Relaxed structures: amorphous SiO2/HfO2 with an oxide layer of 50% Th and 50% Ti

Each slab has the added oxide between SiO2 below and HfO2 above. Learned potentials melted, quenched and relaxed it. DFT then relaxed only its middle, for up to 12 steps.

A slab (Hf24O112Si24Th4Ti4), relaxed in r2SCAN:
168
Lattice="10.5 0 0 0 10.5 0 0 0 29" pbc="T T F"
O 7.487 4.775 5.018
O 4.785 4.361 5.127
O 6.222 2.207 5.29
O 2.153 3.563 5.487
O 9.976 4.324 5.451
O 9.567 6.902 5.483
Si 6.265 3.812 5.576
O 1.538 8.068 5.703
O 0.274 1.742 5.777
Si 8.825 5.439 5.781
O 8.296 1.01 5.944
O 9.984 9.557 5.872
O 6.051 10.086 5.85
Si 0.625 3.317 6.021
Si 3.409 4.463 6.01
O 2.889 5.972 6.032
O 4.306 8.141 6.107
Si 10.488 8.053 6.221
Si 6.728 1.001 6.274
Si 9.77 0.587 6.365
Si 2.859 7.511 6.472
Si 5.507 8.925 6.853
O 6.395 3.799 7.197
O 8.242 5.737 7.267
O 6.797 7.999 7.291
O 3.838 4.085 7.544
O 0.604 3.731 7.576
O 6.477 1.127 7.902
O 0.049 7.833 7.873
O 9.853 0.628 7.972
Si 7.15 6.618 8.084
O 2.609 7.785 8.055
Si 5.287 4.387 8.206
O 4.895 9.647 8.172
O 5.663 5.964 8.272
Si 1.284 8.184 8.894
Si 5.771 0.197 9.037
Si 0.785 3.626 9.202
O 1.166 9.766 9.349
Si 0.155 0.566 9.362
O 0.99 1.998 9.568
O 5.291 3.545 9.571
O 7.657 6.913 9.585
O 2.018 4.604 9.706
O 7.045 10.04 9.837
O 4.763 0.905 10.037
O 10.024 4.228 10.056
O 1.406 7.216 10.182
O 9.549 0.369 10.521
O 7.496 2.019 10.49
Si 6.415 3.202 10.697
O 7.263 4.559 10.726
Si 7.947 0.479 10.813
Si 1.999 5.831 10.813
Si 7.419 6.136 10.985
Si 9.884 4.867 11.579
O 3.441 6.033 11.559
Th 3.54 1.642 11.727
O 8.87 6.15 11.722
O 6.116 6.687 11.775
O 0.877 5.459 11.947
O 5.596 2.913 12.05
O 7.646 0.077 12.347
O 2.436 3.305 12.328
Si 4.639 6.755 12.498
O 9.395 3.681 12.565
O 4.208 8.307 12.656
O 2.29 0.213 12.992
O 4.857 0.538 13.358
O 10.059 9.484 13.753
O 4.647 6.017 13.931
Ti 3.809 9.593 13.89
Ti 8.276 9.65 13.9
O 0.002 1.791 14.019
Si 9.917 3.295 14.085
Th 6.421 2.147 14.151
Th 2.597 4.534 14.164
Ti 0.86 0.102 14.276
O 4.383 3.06 14.578
O 0.44 4.397 14.561
O 2.245 9.256 14.939
O 7.815 0.472 14.975
O 8.531 3.433 15.005
O 7.552 8.448 15.049
O 4.7 9.123 15.485
O 2.441 6.259 15.691
O 10.207 6.961 15.913
O 0.724 0.357 16.119
O 5.727 1.207 16.055
O 2.321 3.104 16.082
O 6.309 3.722 16.056
Si 7.863 4.077 16.429
Th 5.119 6.331 16.45
Hf 6.485 9.881 16.499
Hf 4.404 2.659 16.633
O 7.743 5.69 16.57
Si 1.091 6.487 16.615
O 3.271 0.899 16.777
Ti 1.63 1.702 16.938
Hf 8.593 7.57 16.913
Hf 2.89 9.311 16.876
O 6.475 7.915 17.351
O 8.267 9.804 17.426
O 4.25 4.551 17.496
O 0.846 5.157 17.52
O 1.431 7.866 17.483
O 8.481 3.31 17.683
O 3.941 7.783 17.696
O 5.259 10.031 18.267
O 1.949 10.054 18.533
O 5.151 2.403 18.57
O 1.65 2.362 18.654
O 9.184 7.824 18.706
O 5.604 6.153 18.993
Hf 1.491 4.42 19.247
Hf 5.287 8.07 19.339
O 9.929 1.052 19.412
Hf 5.131 4.291 19.443
Hf 8.732 9.757 19.394
Hf 8.629 2.633 19.595
O 2.048 6.222 19.599
Hf 1.688 8.079 19.556
O 7.387 1.02 19.695
Hf 5.318 0.852 19.81
Hf 1.496 0.802 20.027
O 10.311 3.821 20.141
O 6.885 9.036 20.149
O 6.95 3.762 20.166
O 3.347 3.967 20.182
O 3.515 8.674 20.189
O 0.16 9.302 20.239
O 3.43 0.919 20.325
O 1.684 2.4 21.802
O 5.186 2.397 21.801
O 8.681 2.399 21.799
O 1.688 7.65 21.806
O 5.181 7.648 21.8
O 8.683 7.648 21.803
O 1.684 4.928 21.997
O 5.184 4.926 21.994
O 8.684 4.927 21.997
O 1.683 10.178 21.998
O 5.181 10.176 21.999
O 8.683 10.175 21.997
Hf 3.433 3.813 22.283
Hf 6.933 3.813 22.283
Hf 10.433 3.815 22.284
Hf 3.432 9.063 22.288
Hf 6.931 9.064 22.285
Hf 10.433 9.065 22.287
Hf 1.683 1.151 23.387
Hf 5.183 1.151 23.387
Hf 8.682 1.151 23.384
Hf 1.685 6.399 23.389
Hf 5.184 6.4 23.385
Hf 8.684 6.4 23.388
O 3.431 0.004 23.814
O 6.933 0.005 23.809
O 10.432 0.006 23.812
O 3.434 2.446 23.759
O 6.933 2.448 23.761
O 10.43 2.447 23.758
O 3.435 5.253 23.81
O 6.934 5.255 23.809
O 10.434 5.254 23.811
O 3.437 7.695 23.765
O 6.931 7.697 23.759
O 10.432 7.696 23.762

A slab (Hf24O112Si24Th4Ti4), relaxed in r2SCAN:
168
Lattice="10.5 0 0 0 10.5 0 0 0 29" pbc="T T F"
O 8.751 1.072 5.051
O 0.899 1.515 5.168
O 9.747 3.645 5.258
O 7.981 8.925 5.329
O 6.188 0.344 5.529
O 9.071 6.394 5.535
O 3.649 1.097 5.583
Si 9.928 2.061 5.639
Si 7.746 10.481 5.768
O 7.373 4.471 5.907
Si 8.949 4.845 6.04
Si 2.13 1.106 6.166
Si 8.864 7.868 6.21
O 10.311 8.581 6.289
Si 5.07 1.144 6.381
O 5.533 2.681 6.547
O 1.906 10.106 6.743
Si 6.373 3.944 7.058
O 9.815 1.931 7.268
O 2.064 2.247 7.3
O 8.029 0.079 7.374
O 5.334 5.141 7.399
Si 0.784 9.171 7.426
O 9.45 4.824 7.597
O 8.181 7.773 7.695
O 4.922 0.519 7.881
O 1.421 7.861 8.112
Si 9.256 0.728 8.207
O 7.304 3.575 8.351
O 10.433 10.126 8.438
O 3.167 4.187 8.548
Si 4.35 5.271 8.667
O 3.718 6.763 8.747
Si 2.384 2.801 8.763
Si 8.508 4.49 8.89
Si 4.079 0.301 9.238
Si 7.984 7.451 9.249
Si 2.663 7.894 9.178
O 3.295 9.385 9.179
O 3.091 1.573 9.537
O 1.118 3.393 9.501
O 7.94 5.868 9.473
O 8.717 0.966 9.736
O 5.203 5.002 10.026
O 9.309 8.011 10.018
O 6.682 8.052 10.038
O 9.184 3.695 10.098
O 5.121 0.295 10.44
O 2.062 7.622 10.645
Si 0.111 3.284 10.705
O 0.208 1.726 11.17
Si 9.317 0.922 11.26
Si 5.553 5.008 11.643
Si 9.325 8.316 11.591
Si 6.412 7.915 11.666
O 9.492 9.914 11.842
Si 5.076 0.201 12.048
O 0.374 4.225 11.964
O 7.061 4.57 12.02
O 5.483 6.655 12.07
Si 1.74 7.442 12.207
O 7.95 7.775 12.275
O 5.699 9.205 12.319
O 8.507 1.768 12.399
O 4.35 4.238 12.397
O 0.057 7.588 12.361
O 5.973 1.434 12.576
O 3.655 0.42 12.724
O 2.321 6.082 12.794
O 2.261 8.54 13.244
Th 2.337 3.891 13.345
Si 7.276 1.535 13.488
Th 8.881 4.451 13.46
O 1.178 0.563 13.797
O 7.395 0.095 14.191
Ti 2.907 0.519 14.437
O 7.388 2.804 14.483
O 0.265 3.413 14.585
Th 0.351 9.179 14.665
O 7.354 5.36 14.769
O 3.124 2.311 14.853
Th 3.829 7.228 14.866
O 9.784 5.979 14.972
O 2.359 5.15 15.313
O 3.783 9.562 15.29
O 4.857 4.952 15.362
O 8.636 8.608 15.472
O 6.088 7.606 15.648
Si 7.99 10.125 15.633
O 9.382 0.479 15.705
Ti 6.401 4.11 15.844
O 1.749 7.949 15.785
O 1.587 0.166 16.142
Hf 0.368 1.946 16.177
Hf 8.027 6.685 16.18
Hf 0.456 5.059 16.475
O 5.263 2.748 16.633
Hf 3.522 3.838 16.564
O 6.759 10.135 16.682
O 1.669 3.285 16.994
O 9.667 3.474 16.96
O 4.05 7.646 17.153
Hf 2.569 9.23 17.233
O 7.021 5.049 17.282
Ti 5.834 8.583 17.259
O 9.582 6.337 17.489
O 3.933 0.289 17.843
O 7.646 1.772 17.808
O 1.537 6.167 17.847
O 7.282 7.665 17.917
O 0.052 1.303 18.095
O 3.907 4.84 18.149
Hf 5.784 1.675 18.321
O 0.72 8.925 18.266
Ti 9.065 2.441 18.661
Hf 3.246 6.451 19.031
Hf 10.465 7.144 19.122
O 5.701 9.136 19.126
O 3.046 8.509 19.166
O 5.883 3.359 19.285
O 8.735 3.925 19.556
Hf 7.003 4.892 19.57
Hf 0.069 10.439 19.613
O 9.177 8.871 19.695
Hf 3.794 10.216 19.799
Hf 7.293 8.209 19.969
O 1.948 0.576 20.096
O 9.053 1.172 20.12
O 5.674 6.494 20.054
O 8.591 6.502 20.087
O 5.302 0.985 20.156
O 1.632 6.505 20.204
O 0.134 4.938 21.804
O 3.626 4.93 21.801
O 7.127 4.932 21.799
O 0.126 10.187 21.799
O 3.627 10.182 21.797
O 7.131 10.181 21.797
O 0.129 2.215 21.99
O 3.628 2.208 21.994
O 7.13 2.208 21.993
O 0.13 7.464 21.993
O 3.628 7.457 21.996
O 7.13 7.458 21.994
Hf 1.877 1.097 22.279
Hf 5.378 1.095 22.281
Hf 8.88 1.096 22.283
Hf 1.878 6.345 22.288
Hf 5.378 6.344 22.285
Hf 8.881 6.347 22.283
Hf 0.13 3.681 23.385
Hf 3.628 3.68 23.385
Hf 7.129 3.679 23.383
Hf 0.13 8.933 23.383
Hf 3.63 8.931 23.381
Hf 7.131 8.931 23.382
O 1.877 2.531 23.808
O 5.379 2.531 23.807
O 8.881 2.532 23.811
O 1.879 4.974 23.764
O 5.377 4.973 23.757
O 8.876 4.973 23.755
O 1.879 7.785 23.811
O 5.38 7.782 23.808
O 8.881 7.782 23.81
O 1.877 10.226 23.752
O 5.378 10.223 23.754
O 8.877 10.224 23.758

A slab (Hf24O112Si24Th4Ti4), relaxed in r2SCAN:
168
Lattice="10.5 0 0 0 10.5 0 0 0 30" pbc="T T F"
O 8.5 3.417 5.192
O 6.526 1.433 5.711
Si 7.221 2.867 6.112
O 3.839 0.305 6.28
O 5.876 3.805 6.325
Si 9.366 3.855 6.582
Si 5.399 0.698 6.677
O 9.153 5.465 6.734
O 0.466 3.497 6.802
O 6.089 9.77 6.945
O 1.533 9.385 7.131
Si 2.679 0.043 7.428
O 3.312 3.668 7.425
O 8.234 2.994 7.464
O 7.688 7.738 7.522
Si 4.943 3.433 7.635
O 1.906 1.447 7.66
Si 1.785 3.06 7.727
O 5.182 1.82 7.867
Si 8.811 6.591 7.855
O 10.291 7.312 8.047
Si 6.584 8.789 8.112
Si 1.046 8.331 8.31
O 5.242 8.067 8.735
O 5.672 4.279 8.815
O 2.461 7.602 8.754
O 3.459 9.999 8.774
O 8.081 5.749 9.052
O 1.367 3.552 9.223
O 7.314 9.8 9.161
Si 3.756 8.474 9.306
O 0.505 9.265 9.524
Si 6.91 4.821 9.774
O 7.518 3.536 10.585
Si 1.285 4.163 10.718
Si 7.5 9.92 10.752
O 0.435 5.564 10.927
O 3.857 8.3 10.899
O 6.337 5.76 10.972
Si 0.051 9.438 11.045
O 7.396 0.985 11.052
O 8.949 9.361 11.208
O 2.767 4.575 11.27
O 4.573 0.204 11.489
O 6.381 9.018 11.46
O 0.582 0.344 11.612
Si 6.937 2.41 11.602
O 0.539 3.044 11.651
O 2.758 1.878 11.846
O 5.319 2.633 11.763
O 0.707 8.164 11.79
Si 4.822 9.17 11.888
Si 1.215 1.688 12.232
Si 0.565 6.609 12.17
Si 4.253 1.526 12.319
Si 6.196 5.889 12.577
Si 3.121 5.13 12.761
O 4.619 5.699 12.891
O 1.952 6.296 13.043
O 7.469 2.386 13.143
O 6.69 7.297 13.171
O 9.915 6.532 13.288
O 4.374 8.912 13.39
O 7.274 4.975 13.466
O 1.089 1.585 13.844
O 4.343 1.306 13.935
O 2.91 4.015 13.88
Hf 8.241 7.058 14.335
Ti 7.264 3.427 14.6
O 8.95 8.869 14.634
O 1.316 9.509 14.673
Si 1.061 0.55 15.101
O 5.631 4.044 15.285
O 6.395 9.454 15.319
O 8.92 3.351 15.407
Th 1.176 7.418 15.378
O 3.366 7.234 15.458
Th 4.186 9.564 15.454
Th 3.614 2.823 15.565
Ti 7.993 10.104 15.64
O 10.086 0.911 15.796
O 7.044 1.53 15.888
O 9.713 6.381 15.905
O 2.38 0.866 16.005
O 7.116 6.689 16.095
Si 9.717 2.414 16.481
O 2.877 4.584 16.781
Th 4.865 6.055 16.761
O 0.641 3.093 16.878
Ti 8.546 6.37 17.29
O 8.379 9.56 17.265
O 5.043 0.389 17.425
O 4.626 8.202 17.431
O 1.514 8.514 17.37
Ti 6.462 1.679 17.594
O 5.135 3.023 17.565
O 8.783 2.114 17.796
O 8.255 4.749 17.78
Hf 1.645 3.94 18.429
O 9.484 7.376 18.598
O 5.987 5.621 18.811
Si 1.547 9.063 18.887
Hf 5.152 9.394 18.939
O 0.063 5.071 18.964
O 6.782 8.161 19.025
O 6.866 0.319 19.079
O 3.275 5.309 19.109
O 2.938 9.964 19.197
O 3.032 2.664 19.282
O 6.842 2.962 19.338
Hf 8.943 3.62 19.333
Hf 8.535 9.112 19.25
O 0.134 9.911 19.267
O 0.319 2.608 19.543
Hf 4.896 3.845 19.462
O 1.571 7.777 19.95
O 4.733 7.747 20.345
Hf 10.16 6.439 20.428
Hf 6.534 6.705 20.467
Hf 10.254 1.034 20.605
Hf 3.344 1.095 20.551
Hf 3.142 6.515 20.683
Hf 6.81 1.454 20.77
O 8.58 5.075 20.817
O 8.457 7.59 20.794
O 8.649 2.273 20.888
O 4.966 2.37 20.87
O 5.015 10.406 20.898
O 8.528 10.324 20.964
O 4.982 5.245 21.079
O 1.436 5.469 21.121
O 1.564 0.528 21.187
O 3.25 3.441 22.648
O 10.253 3.449 22.646
O 3.252 8.693 22.639
O 6.751 8.697 22.643
O 10.251 8.698 22.647
O 6.747 3.445 22.651
O 3.253 0.72 22.842
O 6.753 0.724 22.836
O 10.253 0.725 22.834
O 3.251 5.967 22.835
O 6.753 5.971 22.838
O 10.25 5.976 22.845
Hf 1.498 4.856 23.13
Hf 5.001 4.852 23.129
Hf 8.502 4.859 23.132
Hf 1.502 10.107 23.125
Hf 5.003 10.106 23.126
Hf 8.503 10.108 23.126
Hf 3.252 2.19 24.232
Hf 6.753 2.19 24.232
Hf 10.253 2.192 24.228
Hf 3.252 7.44 24.223
Hf 6.752 7.443 24.227
Hf 10.252 7.446 24.232
O 1.498 3.484 24.604
O 4.997 3.485 24.608
O 8.504 3.484 24.602
O 5.002 6.294 24.649
O 1.504 8.736 24.598
O 5.001 8.735 24.597
O 8.501 8.737 24.6
O 1.5 1.042 24.654
O 5.005 1.043 24.653
O 8.503 1.042 24.654
O 1.504 6.294 24.656
O 8.499 6.295 24.66

A slab (Hf24O112Si24Th4Ti4), relaxed in r2SCAN:
168
Lattice="10.5 0 0 0 10.5 0 0 0 29" pbc="T T F"
O 1.021 2.878 5.118
O 8.848 3.365 5.098
O 9.662 0.844 5.249
O 8.934 8.699 5.246
O 3.728 3.622 5.284
O 1.872 5.429 5.305
O 8.555 5.945 5.328
O 5.6 1.878 5.586
Si 10.038 2.383 5.638
O 6.349 4.383 5.58
Si 2.183 3.877 5.714
Si 7.954 4.515 5.844
O 3.03 7.819 5.932
Si 5.149 3.364 6.032
Si 9.135 7.288 6.047
Si 8.817 10.15 5.98
O 4.617 9.996 6.101
O 7.244 10.468 6.097
O 0.26 7.228 6.225
Si 1.817 6.752 6.26
Si 5.798 0.552 6.477
Si 4.233 8.568 6.767
O 5.679 7.827 6.962
O 10.024 2.492 7.266
O 2.139 3.711 7.334
O 8.223 7.359 7.406
O 8.171 4.303 7.46
O 9.385 9.998 7.482
O 4.959 3.397 7.66
O 2.187 6.271 7.772
O 5.723 0.973 8.059
Si 6.803 7.678 8.131
Si 9.48 3.697 8.208
O 0.044 4.913 8.31
O 3.749 8.803 8.281
O 1.15 9.013 8.279
Si 1.66 4.864 8.367
Si 4.889 2.197 8.736
Si 10.202 9.527 8.763
O 6.548 6.358 9.075
O 6.926 8.94 9.147
O 3.305 2.044 9.172
Si 2.472 8.834 9.271
O 9.158 3.255 9.714
O 9.413 8.39 9.654
O 2.381 4.514 9.759
O 10.389 0.206 9.889
O 5.629 2.466 10.142
O 2.457 7.487 10.172
Si 2.533 2.981 10.288
Si 7.978 8.707 10.386
O 2.592 10.027 10.386
O 1.024 2.572 10.66
Si 6.382 6.289 10.693
O 4.827 6.514 10.957
Si 10.05 3.133 11.066
O 8.24 10.059 11.239
O 7.404 7.462 11.26
Si 9.745 0.22 11.374
Si 3.428 7.133 11.44
Si 4.878 2.083 11.535
O 6.798 4.912 11.456
O 3.463 2.89 11.604
O 4.668 0.499 11.684
O 9.386 1.798 11.796
Si 3.352 10.058 11.845
O 10.06 4.42 12.016
O 3.828 8.549 12.152
O 2.686 6.13 12.424
O 5.828 2.627 12.693
O 10.417 10.168 12.723
Si 6.45 4.118 12.862
O 2.469 0.145 13.069
O 7.872 3.696 13.513
Hf 9.195 5.244 13.692
O 5.579 5.058 13.809
O 7.978 9.268 13.874
O 10.136 6.98 13.978
Th 8.496 1.193 14.086
Ti 1.218 10.023 14.287
Th 1.845 5.935 14.409
O 2.123 8.363 14.412
O 7.723 6.415 14.63
O 0.212 1.401 14.95
Ti 8.705 8.152 14.894
O 10.482 4.457 14.96
O 6.732 0.823 15.108
O 2.811 4.081 15.185
O 10.124 9.383 15.393
Ti 6.067 5.762 15.495
O 4.674 6.896 15.695
O 8.499 2.728 15.821
Hf 3.328 8.452 16.109
O 5.638 3.799 16.168
O 4.738 9.734 16.164
O 1.992 10.111 16.177
Hf 10.473 2.884 16.308
O 2.031 6.688 16.584
O 7.753 8.712 16.636
Hf 3.748 3.418 16.711
Hf 6.477 10.275 16.704
O 7.113 5.57 17.048
Hf 7.372 3.56 17.319
Hf 0.307 9.993 17.257
O 1.774 2.738 17.379
O 9.736 1.161 17.604
O 6.898 1.48 17.811
O 9.398 4.019 17.828
O 4.085 1.748 17.966
O 3.736 4.953 18.082
O 10.1 8.429 18.145
O 3.246 8.183 18.169
Ti 2.451 6.367 18.34
O 6.06 9.535 18.821
Th 8.12 8.043 18.956
O 1.071 0.288 19.133
Hf 2.326 1.854 19.132
O 6.209 3.665 19.115
O 1.007 5.728 19.07
O 5.964 6.837 19.532
Th 5.633 1.403 19.643
Hf 9.775 1.285 19.675
Hf 9.99 4.596 19.669
Hf 4.998 5.089 19.745
Hf 4.552 8.431 19.669
O 0.735 2.877 19.837
O 8.785 6.244 20.087
O 3.468 6.565 20.143
O 8.591 10.179 20.105
O 8.661 2.93 20.181
O 3.691 3.002 20.224
O 3.778 10.243 20.169
O 4.76 1.297 21.826
O 10.007 1.294 21.807
O 4.758 4.795 21.826
O 10.007 4.789 21.811
O 4.76 8.291 21.825
O 10.008 8.294 21.809
O 2.232 1.293 22.014
O 7.479 1.29 22.01
O 2.233 4.789 22.016
O 7.478 4.791 22.004
O 2.234 8.294 22.015
O 7.479 8.29 22.001
Hf 3.35 3.041 22.312
Hf 8.596 3.041 22.289
Hf 3.351 6.542 22.309
Hf 8.598 6.54 22.288
Hf 3.348 10.043 22.308
Hf 8.596 10.04 22.288
Hf 0.755 1.29 23.397
Hf 6.015 1.289 23.408
Hf 0.759 4.788 23.399
Hf 6.015 4.79 23.405
Hf 0.759 8.291 23.396
Hf 6.016 8.288 23.404
O 1.907 3.038 23.833
O 4.721 3.045 23.785
O 7.163 3.042 23.822
O 9.965 3.04 23.764
O 1.905 6.541 23.825
O 4.719 6.542 23.785
O 7.164 6.54 23.82
O 9.966 6.542 23.763
O 1.904 10.041 23.829
O 4.719 10.043 23.78
O 7.163 10.035 23.822
O 9.963 10.046 23.762

A slab (Hf24O112Si24Th4Ti4), relaxed in r2SCAN:
168
Lattice="10.5 0 0 0 10.5 0 0 0 30" pbc="T T F"
O 0.013 8.662 5.446
O 0.058 4.29 5.454
O 8.322 10.027 5.524
O 9.067 2.102 5.562
O 1.52 6.485 5.696
O 8.272 7.332 5.719
O 6.614 1.457 5.843
O 2.605 4.09 5.819
O 2.578 8.879 5.785
O 8.034 4.657 5.916
Si 9.26 3.594 6.123
Si 9.034 8.709 6.095
Si 8.101 0.973 6.198
Si 1.323 4.971 6.193
Si 1.286 8.006 6.174
O 4.821 10.1 6.209
O 4.25 2.17 6.303
O 4.728 7.453 6.34
O 4.949 4.838 6.641
Si 3.943 8.838 6.636
Si 5.319 1.043 6.699
Si 3.852 3.66 6.731
Si 8.076 6.075 6.723
Si 5.199 6.271 7.346
O 6.773 6.34 7.607
O 9.481 3.463 7.74
O 9.126 8.83 7.72
O 8.233 0.871 7.821
O 1.112 4.947 7.821
O 9.29 6.03 7.804
O 1.049 8.034 7.786
O 3.565 8.89 8.215
O 5.707 0.946 8.289
O 3.523 3.583 8.291
Si 10.117 4.784 8.444
Si 10.39 8.672 8.722
O 4.507 6.543 8.793
Si 7.152 0.854 9.04
O 1.491 1.993 9.068
O 0.288 10.161 9.214
Si 3.93 7.89 9.459
Si 2.681 3.116 9.553
O 10.061 7.68 9.932
O 7.224 10.019 9.937
Si 0.475 1.046 10.02
O 7.16 2.131 10.003
O 10.095 4.779 10.027
O 9.679 1.969 10.222
O 2.277 4.538 10.263
O 2.656 7.336 10.326
O 5.066 8.507 10.491
O 3.705 2.456 10.619
O 7.601 7.715 10.979
Si 6.574 8.992 10.985
Si 8.334 2.253 11.107
Si 2.805 5.854 11.067
Si 9.199 7.623 11.287
O 0.804 0.536 11.57
O 8.284 3.792 11.622
Si 9.607 4.701 11.567
O 4.322 5.835 11.59
O 9.394 6.222 12.062
O 8.215 1.153 12.235
Si 3.966 2.41 12.213
O 9.751 8.847 12.182
O 1.86 5.813 12.403
O 3.901 0.798 12.495
O 0.149 3.922 12.534
O 6.409 9.313 12.562
Si 0.264 10.008 12.737
O 5.232 3.073 12.921
O 2.668 3.185 12.946
Si 1.558 4.406 13.152
Th 5.114 7.155 13.166
O 1.62 9.402 13.432
O 6.465 5.592 13.839
Ti 3.129 10.438 13.88
O 9.975 10.484 14.072
Th 7.608 0.385 14.204
Ti 6.156 3.901 14.438
O 7.258 2.456 14.543
O 3.596 6.56 14.46
O 4.251 9.279 14.603
O 1.6 4.425 14.767
O 3.091 1.353 14.992
Ti 2.925 3.151 15.243
O 4.426 4.162 15.37
O 6.013 0.166 16.031
Th 0.14 8.921 16.043
O 6.997 4.363 16.187
O 8.671 0.044 16.333
Hf 3.612 6.107 16.355
O 8.839 7.74 16.352
O 4.875 7.606 16.646
Hf 4.402 9.679 16.712
O 2.157 9.991 16.654
O 1.899 7.127 16.777
O 2.561 3.217 16.983
Th 7.065 7.072 17.633
Hf 7.312 0.573 17.668
Ti 6.852 3.817 17.834
O 5.871 2.166 18.028
O 5.402 5.163 18.001
O 3.921 0.637 18.142
O 8.303 2.401 18.155
O 6.052 9.338 18.223
O 0.493 8.891 18.311
O 3.004 5.521 18.357
Hf 1.736 3.786 18.623
O 7.97 5.178 18.559
Hf 1.987 0.083 18.724
O 0.776 1.978 18.748
O 0.453 5.276 18.753
Hf 1.783 7.143 18.915
O 3.174 8.745 18.931
O 8.662 0.038 19.169
O 8.51 7.517 19.321
Hf 4.721 1.819 19.692
Hf 9.438 1.962 19.748
O 5.546 7.124 19.751
Hf 4.489 5.385 19.869
Hf 9.364 5.663 19.973
Hf 4.91 8.981 20.039
Hf 9.721 9.002 19.997
O 5.715 3.638 20.257
O 2.904 3.674 20.255
O 5.866 0.342 20.378
O 3.002 0.928 20.363
O 0.366 7.3 20.437
O 0.781 10.242 20.432
O 8.83 3.734 20.546
O 2.849 6.546 20.661
O 8.543 1.288 21.45
O 0.532 2.009 21.56
O 3.62 9.316 21.633
O 0.375 5.093 21.707
O 8.608 6.187 21.795
O 5.191 5.401 21.911
O 8.78 9.018 21.851
O 6.096 8.775 21.992
Hf 1.984 0.225 22.192
Hf 1.699 3.57 22.157
Hf 6.683 3.883 22.178
Hf 7.125 0.121 22.26
O 5.988 1.961 22.333
Hf 1.591 6.832 22.414
O 1.133 8.8 22.529
O 3.011 2.121 22.684
Hf 7.262 7.304 22.94
Hf 9.682 1.806 23.102
O 8.316 3.301 23.224
O 2.627 5.027 23.163
Hf 9.471 5.114 23.32
Hf 4.47 8.941 23.395
O 7.193 5.377 23.626
O 3.174 7.354 23.621
Hf 9.855 9.085 23.561
O 0.503 0.356 23.713
O 0.279 3.494 23.745
Hf 4.481 5.614 23.726
O 8.505 0.262 23.768
Hf 4.598 1.711 23.765
O 0.054 6.774 23.806
O 3.276 0.003 23.925
O 5.789 0.022 23.886
O 4.928 3.661 24.24
O 5.559 7.327 24.159
O 8.321 8.062 24.333
